Relaxed structures from a DFT study of SiMe3(NMe2) adsorbed on bare anatase TiO2(101)

They can include metastable forms and reference structures, such as a clean host or a free molecule. Learned potentials proposed many of the starting structures, and made any amorphous part.

A slab (C5H15NO96SiTi48), relaxed in r2SCAN+rVV10 with the first 36 atoms held:
166
Lattice="11.3252 0 0 0 10.2475 0 0 0 34" pbc="T T F"
O 3.773 1.525 5
O 7.548 1.525 5
O 11.323 1.525 5
O 1.885 6.649 5
O 5.661 6.649 5
O 9.436 6.649 5
O 1.886 3.627 5.66
O 5.661 3.627 5.66
O 9.436 3.627 5.66
O 3.773 8.751 5.66
O 7.548 8.751 5.66
O 11.323 8.751 5.66
Ti 3.774 3.12 5.878
Ti 7.549 3.12 5.878
Ti 11.324 3.12 5.878
Ti 1.886 8.243 5.878
Ti 5.661 8.243 5.878
Ti 9.436 8.243 5.878
Ti 3.773 0.345 6.408
Ti 7.548 0.345 6.408
Ti 11.323 0.345 6.408
O 3.773 5.083 6.402
O 7.548 5.083 6.402
O 11.323 5.083 6.402
Ti 1.885 5.469 6.408
Ti 5.66 5.469 6.408
Ti 9.435 5.469 6.408
O 1.886 10.207 6.402
O 5.661 10.207 6.402
O 9.436 10.207 6.402
O 3.773 2.171 7.378
O 7.549 2.171 7.378
O 11.324 2.171 7.378
O 1.886 7.295 7.378
O 5.661 7.295 7.378
O 9.436 7.295 7.378
O 7.548 10.165 8.448
O 1.885 5.035 8.461
O 5.659 5.039 8.451
O 9.437 5.039 8.451
O 3.773 10.166 8.451
O 11.323 10.166 8.451
Ti -0.001 1.671 9.319
Ti 3.772 1.671 9.32
Ti 7.548 1.672 9.319
Ti 1.886 6.775 9.317
Ti 5.66 6.794 9.321
Ti 9.436 6.794 9.32
O 1.885 2.07 9.372
O 5.66 2.071 9.369
O 9.436 2.071 9.37
O 0 7.19 9.373
O 3.771 7.19 9.373
O 7.548 7.192 9.369
O 7.548 3.565 9.947
O 1.885 8.688 9.939
O 5.66 8.688 9.937
O 9.436 8.688 9.937
O 3.773 3.564 9.951
O 11.323 3.563 9.951
Ti 1.886 3.94 10.025
Ti 5.66 3.952 9.991
Ti 9.436 3.95 9.992
Ti 0.003 9.072 9.987
Ti 3.768 9.073 9.988
Ti 7.548 9.073 9.985
O 0.004 0.613 10.845
O 3.768 0.613 10.845
O 7.547 0.61 10.84
O 5.662 5.733 10.844
O 9.435 5.733 10.844
O 1.885 5.726 10.85
O 1.885 3.514 11.994
O 5.654 3.528 11.961
O 9.441 3.528 11.963
O 3.775 8.661 11.953
O 7.548 8.655 11.952
O 11.32 8.659 11.953
Ti 0.002 0.2 12.803
Ti 3.769 0.199 12.805
Ti 7.547 0.195 12.805
Ti 1.885 5.281 12.806
Ti 5.66 5.315 12.812
Ti 9.435 5.315 12.809
O 1.885 0.582 12.875
O 5.658 0.581 12.858
O 9.438 0.582 12.855
O 3.771 5.693 12.861
O 7.548 5.698 12.86
O 11.324 5.694 12.86
O 7.547 2.072 13.431
O 1.884 7.196 13.409
O 5.659 7.195 13.425
O 9.437 7.193 13.428
O 3.772 2.066 13.468
O 11.323 2.065 13.468
Ti 5.66 2.473 13.485
Ti 9.435 2.469 13.487
Ti 0.007 7.587 13.466
Ti 3.763 7.588 13.466
Ti 7.548 7.596 13.473
Ti 1.885 2.449 13.592
O 0.008 9.35 14.344
O 3.76 9.351 14.344
O 7.552 9.353 14.34
O 1.881 4.235 14.37
O 5.662 4.23 14.351
O 9.438 4.23 14.352
O 5.674 1.987 15.432
O 9.416 1.982 15.431
O 0.015 7.112 15.413
O 3.756 7.11 15.405
O 7.544 7.11 15.423
O 1.885 1.983 15.526
Ti 0.008 8.963 16.348
Ti 1.888 3.804 16.383
Ti 5.657 3.819 16.393
Ti 9.43 3.825 16.379
O 3.779 4.216 16.382
O 7.544 4.212 16.384
O 11.319 4.209 16.413
Ti 7.549 8.94 16.38
Ti 3.772 8.958 16.355
O 1.885 9.349 16.438
O 5.664 9.34 16.353
O 9.434 9.343 16.367
Ti 5.666 1.038 16.927
Ti 9.421 1.039 16.935
Ti 0.003 6.172 16.915
Ti 3.768 6.168 16.904
Ti 7.544 6.165 16.922
O 11.308 0.555 17.146
O 1.887 5.687 17.149
O 9.431 5.665 17.144
O 3.792 0.525 17.18
O 7.542 0.525 17.176
Ti 1.878 1.037 17.17
O 5.662 5.659 17.152
O 5.654 2.64 17.808
O 9.403 2.654 17.797
O 3.823 7.77 17.771
O 7.548 7.771 17.797
O 11.288 7.78 17.779
O 1.92 2.737 17.851
H 11.205 3.242 19.194
H 10.369 9.588 19.249
H 1.192 8.796 19.335
H 2.939 9.015 19.296
N 1.846 0.567 19.516
H 9.415 0.826 19.545
H 3.934 0.882 19.562
C 2.018 9.36 19.762
H 2.977 2.324 19.902
C 10.181 0.154 19.95
C 3.043 1.251 20.068
C 0.126 2.973 20.219
Si 0.378 1.145 20.429
H 1.002 3.544 20.534
H 2.086 9.148 20.835
H 9.739 9.95 20.842
H 10.61 3.268 20.855
H 3.152 1.044 21.138
C 0.668 0.84 22.258
H 0.835 10.039 22.507
H 1.49 1.427 22.67
H 11.084 1.152 22.781

A slab (C5H15NO96SiTi48), relaxed in r2SCAN+rVV10 with the first 36 atoms held:
166
Lattice="11.3252 0 0 0 10.2475 0 0 0 34" pbc="T T F"
O 3.773 1.525 5
O 7.548 1.525 5
O 11.323 1.525 5
O 1.885 6.649 5
O 5.661 6.649 5
O 9.436 6.649 5
O 1.886 3.627 5.66
O 5.661 3.627 5.66
O 9.436 3.627 5.66
O 3.773 8.751 5.66
O 7.548 8.751 5.66
O 11.323 8.751 5.66
Ti 3.774 3.12 5.878
Ti 7.549 3.12 5.878
Ti 11.324 3.12 5.878
Ti 1.886 8.243 5.878
Ti 5.661 8.243 5.878
Ti 9.436 8.243 5.878
Ti 3.773 0.345 6.408
Ti 7.548 0.345 6.408
Ti 11.323 0.345 6.408
O 3.773 5.083 6.402
O 7.548 5.083 6.402
O 11.323 5.083 6.402
Ti 1.885 5.469 6.408
Ti 5.66 5.469 6.408
Ti 9.435 5.469 6.408
O 1.886 10.207 6.402
O 5.661 10.207 6.402
O 9.436 10.207 6.402
O 3.773 2.171 7.378
O 7.549 2.171 7.378
O 11.324 2.171 7.378
O 1.886 7.295 7.378
O 5.661 7.295 7.378
O 9.436 7.295 7.378
O 1.885 5.04 8.45
O 3.774 10.165 8.449
O 5.663 5.04 8.451
O 9.436 5.035 8.461
O 7.548 10.165 8.451
O 11.323 10.166 8.451
Ti 3.774 1.672 9.319
Ti 7.55 1.67 9.321
Ti 11.323 1.672 9.319
Ti 1.885 6.795 9.321
Ti 5.662 6.794 9.321
Ti 9.433 6.776 9.318
O 1.886 2.071 9.369
O 5.662 2.071 9.37
O 9.437 2.069 9.373
O 3.773 7.193 9.369
O 7.549 7.191 9.373
O 11.32 7.191 9.372
O 3.774 3.565 9.947
O 11.324 3.564 9.949
O 1.885 8.689 9.937
O 5.661 8.689 9.939
O 9.434 8.688 9.939
O 7.55 3.563 9.951
Ti 9.436 3.94 10.024
Ti 1.886 3.953 9.989
Ti 5.663 3.951 9.991
Ti 3.773 9.074 9.985
Ti 7.552 9.074 9.99
Ti 11.317 9.071 9.986
O 3.774 0.61 10.84
O 7.555 0.612 10.845
O 11.32 0.613 10.845
O 1.885 5.734 10.842
O 5.659 5.734 10.844
O 9.431 5.726 10.851
O 11.323 8.658 11.95
O 1.881 3.53 11.959
O 5.671 3.53 11.96
O 9.44 3.514 11.995
O 3.773 8.655 11.954
O 7.545 8.659 11.958
Ti 3.776 0.194 12.805
Ti 7.554 0.195 12.812
Ti 11.321 0.2 12.799
Ti 1.882 5.317 12.812
Ti 5.659 5.316 12.81
Ti 9.43 5.282 12.807
O 1.885 0.582 12.857
O 5.664 0.578 12.858
O 9.439 0.581 12.876
O 3.771 5.699 12.86
O 7.546 5.694 12.866
O 11.317 5.694 12.856
O 3.777 2.074 13.422
O 1.882 7.195 13.423
O 5.659 7.194 13.431
O 9.432 7.195 13.416
O 0 2.063 13.475
O 7.552 2.066 13.457
Ti 1.888 2.474 13.48
Ti 5.663 2.47 13.482
Ti 3.771 7.596 13.475
Ti 7.554 7.592 13.476
Ti 11.31 7.583 13.461
Ti 9.436 2.448 13.589
O 11.313 9.345 14.338
O 3.772 9.353 14.342
O 1.873 4.234 14.35
O 5.652 4.227 14.351
O 9.429 4.234 14.372
O 7.561 9.353 14.351
O 1.942 1.998 15.421
O 5.667 1.977 15.427
O 3.764 7.107 15.425
O 7.558 7.112 15.418
O 11.31 7.106 15.406
O 9.419 1.981 15.524
Ti 11.313 8.963 16.33
Ti 1.868 3.821 16.392
Ti 5.642 3.819 16.38
Ti 9.423 3.801 16.383
O 3.757 4.211 16.385
O 7.533 4.205 16.405
O 11.316 4.211 16.396
Ti 3.777 8.934 16.384
Ti 7.55 8.951 16.382
O 1.893 9.326 16.377
O 5.663 9.34 16.361
O 9.428 9.347 16.438
Ti 1.907 1.036 16.904
Ti 5.659 1.038 16.931
Ti 3.762 6.161 16.925
Ti 7.542 6.161 16.913
Ti 11.307 6.177 16.916
O 0.021 0.563 17.045
O 5.646 5.657 17.144
O 3.78 0.521 17.172
O 7.532 0.53 17.23
Ti 9.448 1.034 17.162
O 1.874 5.662 17.158
O 9.425 5.68 17.15
O 1.86 2.631 17.801
O 5.612 2.647 17.793
O 3.78 7.765 17.8
O 7.504 7.761 17.789
O 11.324 7.786 17.772
O 9.424 2.726 17.854
H 9.37 8.694 19.106
H 7.419 2.872 19.317
H 0.242 9.581 19.269
N 9.798 0.48 19.507
H 0.511 1.075 19.563
H 10.98 3.314 19.604
H 7.978 9.64 19.641
C 11.226 0.21 19.819
C 9.045 9.48 19.786
H 6.83 1.511 20.267
C 7.527 2.353 20.265
Si 9.264 1.813 20.628
C 10.524 3.192 20.586
H 10.031 4.135 20.842
H 9.219 9.138 20.813
H 0.028 10.244 20.887
H 7.205 3.026 21.065
H 11.317 3.026 21.318
C 9.236 1.121 22.374
H 8.43 0.402 22.527
H 10.172 0.656 22.686
H 9.054 1.958 23.056

A slab (C5H15NO96SiTi48), relaxed in r2SCAN+rVV10 with the first 36 atoms held:
166
Lattice="11.3252 0 0 0 10.2475 0 0 0 34" pbc="T T F"
O 3.773 1.525 5
O 7.548 1.525 5
O 11.323 1.525 5
O 1.885 6.649 5
O 5.661 6.649 5
O 9.436 6.649 5
O 1.886 3.627 5.66
O 5.661 3.627 5.66
O 9.436 3.627 5.66
O 3.773 8.751 5.66
O 7.548 8.751 5.66
O 11.323 8.751 5.66
Ti 3.774 3.12 5.878
Ti 7.549 3.12 5.878
Ti 11.324 3.12 5.878
Ti 1.886 8.243 5.878
Ti 5.661 8.243 5.878
Ti 9.436 8.243 5.878
Ti 3.773 0.345 6.408
Ti 7.548 0.345 6.408
Ti 11.323 0.345 6.408
O 3.773 5.083 6.402
O 7.548 5.083 6.402
O 11.323 5.083 6.402
Ti 1.885 5.469 6.408
Ti 5.66 5.469 6.408
Ti 9.435 5.469 6.408
O 1.886 10.207 6.402
O 5.661 10.207 6.402
O 9.436 10.207 6.402
O 3.773 2.171 7.378
O 7.549 2.171 7.378
O 11.324 2.171 7.378
O 1.886 7.295 7.378
O 5.661 7.295 7.378
O 9.436 7.295 7.378
O 9.437 5.039 8.45
O 7.548 10.165 8.448
O 1.885 5.035 8.461
O 5.658 5.04 8.451
O -0.001 10.166 8.45
O 3.774 10.165 8.451
Ti 3.772 1.67 9.321
Ti 7.548 1.672 9.319
Ti 11.324 1.672 9.319
Ti 1.889 6.776 9.318
Ti 5.66 6.794 9.321
Ti 9.437 6.795 9.321
O 1.885 2.069 9.373
O 5.66 2.071 9.37
O 9.436 2.071 9.369
O 0.002 7.19 9.372
O 3.773 7.19 9.373
O 7.549 7.192 9.369
O 7.548 3.565 9.946
O 11.323 3.564 9.949
O 1.887 8.688 9.939
O 5.661 8.688 9.938
O 9.438 8.688 9.937
O 3.772 3.563 9.951
Ti 1.885 3.94 10.024
Ti 5.659 3.951 9.991
Ti 9.436 3.952 9.989
Ti 0.005 9.07 9.986
Ti 3.769 9.074 9.99
Ti 7.549 9.073 9.985
O 0.002 0.613 10.845
O 3.767 0.612 10.845
O 7.548 0.609 10.84
O 5.664 5.734 10.844
O 9.437 5.734 10.842
O 1.891 5.726 10.851
O -0.001 8.658 11.949
O 1.882 3.514 11.995
O 5.651 3.53 11.96
O 9.441 3.53 11.959
O 3.777 8.658 11.958
O 7.549 8.654 11.953
Ti 0.001 0.2 12.799
Ti 3.768 0.194 12.812
Ti 7.546 0.193 12.805
Ti 1.893 5.281 12.808
Ti 5.663 5.316 12.81
Ti 9.44 5.316 12.812
O 1.883 0.58 12.876
O 5.658 0.577 12.858
O 9.437 0.582 12.857
O 0.005 5.693 12.856
O 3.776 5.694 12.866
O 7.551 5.698 12.86
O 7.544 2.074 13.421
O 1.89 7.194 13.415
O 5.663 7.194 13.431
O 9.44 7.194 13.423
O 3.77 2.066 13.457
O 11.322 2.063 13.475
Ti 5.659 2.469 13.482
Ti 9.434 2.473 13.48
Ti 0.012 7.583 13.46
Ti 3.768 7.592 13.476
Ti 7.551 7.596 13.475
Ti 1.886 2.448 13.589
O 0.009 9.345 14.337
O 7.55 9.352 14.342
O 1.893 4.233 14.373
O 5.67 4.226 14.35
O 9.45 4.234 14.35
O 3.761 9.352 14.351
O 5.655 1.976 15.427
O 9.38 1.997 15.42
O 0.013 7.105 15.406
O 3.763 7.111 15.418
O 7.558 7.106 15.425
O 1.903 1.98 15.525
Ti 0.009 8.962 16.329
Ti 1.899 3.8 16.384
Ti 5.681 3.818 16.379
Ti 9.454 3.821 16.392
O 0.006 4.21 16.396
O 3.789 4.203 16.405
O 7.565 4.21 16.384
Ti 7.545 8.933 16.384
Ti 3.772 8.95 16.381
O 1.894 9.346 16.438
O 5.659 9.339 16.361
O 9.428 9.325 16.376
Ti 5.663 1.037 16.93
Ti 9.415 1.036 16.903
Ti 0.015 6.176 16.916
Ti 3.779 6.16 16.912
Ti 7.56 6.16 16.924
O 11.301 0.562 17.044
O 5.676 5.656 17.143
O 3.79 0.529 17.23
O 7.542 0.52 17.172
Ti 1.874 1.032 17.163
O 1.897 5.679 17.151
O 9.448 5.662 17.157
O 5.711 2.647 17.792
O 9.463 2.63 17.801
O 3.819 7.76 17.788
O 7.542 7.764 17.8
O 11.322 7.785 17.771
O 1.897 2.725 17.855
H 1.932 8.686 19.093
H 3.911 2.855 19.317
H 11.066 9.592 19.268
N 1.522 0.473 19.505
H 10.815 1.09 19.559
H 0.379 3.329 19.625
H 3.331 9.616 19.636
C 0.092 0.218 19.817
C 2.262 9.465 19.779
H 4.5 1.478 20.243
C 3.809 2.325 20.26
Si 2.072 1.794 20.634
C 0.824 3.183 20.609
H 2.083 9.118 20.802
H 11.286 0.008 20.885
H 1.321 4.115 20.893
H 4.145 2.986 21.065
H 0.021 3.006 21.329
C 2.107 1.088 22.373
H 2.913 0.365 22.515
H 1.172 0.622 22.687
H 2.296 1.917 23.062

A slab (C5H15NO96SiTi48), relaxed in r2SCAN+rVV10 with the first 36 atoms held:
166
Lattice="11.3252 0 0 0 10.2475 0 0 0 34" pbc="T T F"
O 3.773 1.525 5
O 7.548 1.525 5
O 11.323 1.525 5
O 1.885 6.649 5
O 5.661 6.649 5
O 9.436 6.649 5
O 1.886 3.627 5.66
O 5.661 3.627 5.66
O 9.436 3.627 5.66
O 3.773 8.751 5.66
O 7.548 8.751 5.66
O 11.323 8.751 5.66
Ti 3.774 3.12 5.878
Ti 7.549 3.12 5.878
Ti 11.324 3.12 5.878
Ti 1.886 8.243 5.878
Ti 5.661 8.243 5.878
Ti 9.436 8.243 5.878
Ti 3.773 0.345 6.408
Ti 7.548 0.345 6.408
Ti 11.323 0.345 6.408
O 3.773 5.083 6.402
O 7.548 5.083 6.402
O 11.323 5.083 6.402
Ti 1.885 5.469 6.408
Ti 5.66 5.469 6.408
Ti 9.435 5.469 6.408
O 1.886 10.207 6.402
O 5.661 10.207 6.402
O 9.436 10.207 6.402
O 3.773 2.171 7.378
O 7.549 2.171 7.378
O 11.324 2.171 7.378
O 1.886 7.295 7.378
O 5.661 7.295 7.378
O 9.436 7.295 7.378
O 5.661 5.042 8.449
O 1.885 5.041 8.45
O 9.436 5.041 8.45
O 3.773 10.162 8.454
O 7.548 10.162 8.454
O 11.323 10.162 8.453
Ti 3.772 1.665 9.321
Ti 7.549 1.665 9.321
Ti 11.323 1.668 9.322
Ti 1.886 6.794 9.321
Ti 5.661 6.795 9.319
Ti 9.436 6.794 9.321
O 1.886 2.068 9.371
O 5.661 2.067 9.371
O 9.436 2.068 9.371
O 3.773 7.194 9.37
O 7.548 7.194 9.37
O 11.323 7.195 9.37
O 3.773 3.564 9.937
O 7.549 3.564 9.937
O 11.323 3.565 9.94
O 1.886 8.688 9.949
O 5.661 8.688 9.949
O 9.436 8.688 9.949
Ti 5.661 3.947 9.986
Ti 1.886 3.95 9.988
Ti 9.435 3.95 9.988
Ti 3.773 9.073 9.998
Ti 7.548 9.073 9.998
Ti 11.323 9.075 9.994
O 3.771 0.606 10.846
O 7.55 0.606 10.846
O 11.323 0.608 10.846
O 1.887 5.733 10.843
O 5.661 5.734 10.842
O 9.435 5.733 10.843
O 5.661 3.529 11.948
O 1.886 3.529 11.956
O 9.435 3.529 11.956
O 3.775 8.646 11.971
O 7.547 8.646 11.971
O 11.323 8.651 11.966
Ti 3.771 0.18 12.816
Ti 7.55 0.18 12.816
Ti 11.323 0.186 12.817
Ti 1.885 5.315 12.81
Ti 5.661 5.319 12.8
Ti 9.436 5.315 12.81
O 1.886 0.57 12.864
O 5.661 0.569 12.857
O 9.436 0.57 12.864
O 3.773 5.702 12.861
O 7.548 5.702 12.861
O 11.323 5.702 12.858
O 3.772 2.067 13.428
O 7.549 2.067 13.428
O 11.323 2.068 13.429
O 1.885 7.191 13.444
O 9.436 7.191 13.444
Ti 1.886 2.469 13.479
Ti 5.661 2.461 13.466
Ti 9.435 2.469 13.479
O 5.661 7.187 13.461
Ti 3.772 7.59 13.507
Ti 7.549 7.59 13.507
Ti 11.323 7.594 13.492
O 1.881 4.223 14.345
O 5.661 4.22 14.332
O 9.44 4.223 14.345
O 3.774 9.349 14.36
O 7.547 9.349 14.36
O 11.323 9.35 14.358
O 1.881 1.976 15.428
O 5.661 1.974 15.411
O 9.44 1.976 15.428
O 11.323 7.102 15.439
O 3.752 7.1 15.457
O 7.569 7.1 15.457
Ti 5.66 3.822 16.34
Ti 1.886 3.811 16.385
Ti 9.435 3.811 16.385
O 3.768 4.207 16.364
O 7.552 4.207 16.364
O 11.323 4.197 16.381
Ti 3.776 8.931 16.402
Ti 7.546 8.931 16.402
Ti 11.323 8.932 16.403
O 1.885 9.324 16.402
O 5.66 9.326 16.395
O 9.436 9.324 16.402
Ti 1.887 1.034 16.93
Ti 5.66 1.044 16.925
Ti 9.434 1.034 16.93
Ti 11.323 6.152 16.938
Ti 3.768 6.152 16.971
Ti 7.552 6.152 16.971
O 5.66 5.661 17.103
O 3.774 0.535 17.152
O 7.547 0.535 17.152
O 11.323 0.531 17.162
O 1.878 5.644 17.166
O 9.443 5.644 17.166
O 1.899 2.638 17.803
O 9.422 2.638 17.803
O 5.66 2.661 17.771
O 3.782 7.771 17.822
O 7.539 7.772 17.822
O 11.323 7.755 17.812
H 3.957 4.333 18.913
H 7.363 4.335 18.914
H 4.231 6.006 19.561
H 7.085 6.007 19.56
H 4.425 1.257 19.812
H 6.894 1.256 19.809
C 4.112 4.944 19.808
C 7.206 4.947 19.807
H 3.21 4.863 20.417
H 8.109 4.867 20.417
C 4.463 1.85 20.743
C 6.86 1.851 20.739
Si 5.66 4.371 20.711
H 3.567 2.472 20.764
H 7.755 2.473 20.755
N 5.661 2.65 20.805
H 4.406 1.144 21.582
H 6.92 1.146 21.579
H 5.657 6.279 22.307
C 5.659 5.189 22.393
H 4.778 4.899 22.971
H 6.541 4.901 22.971
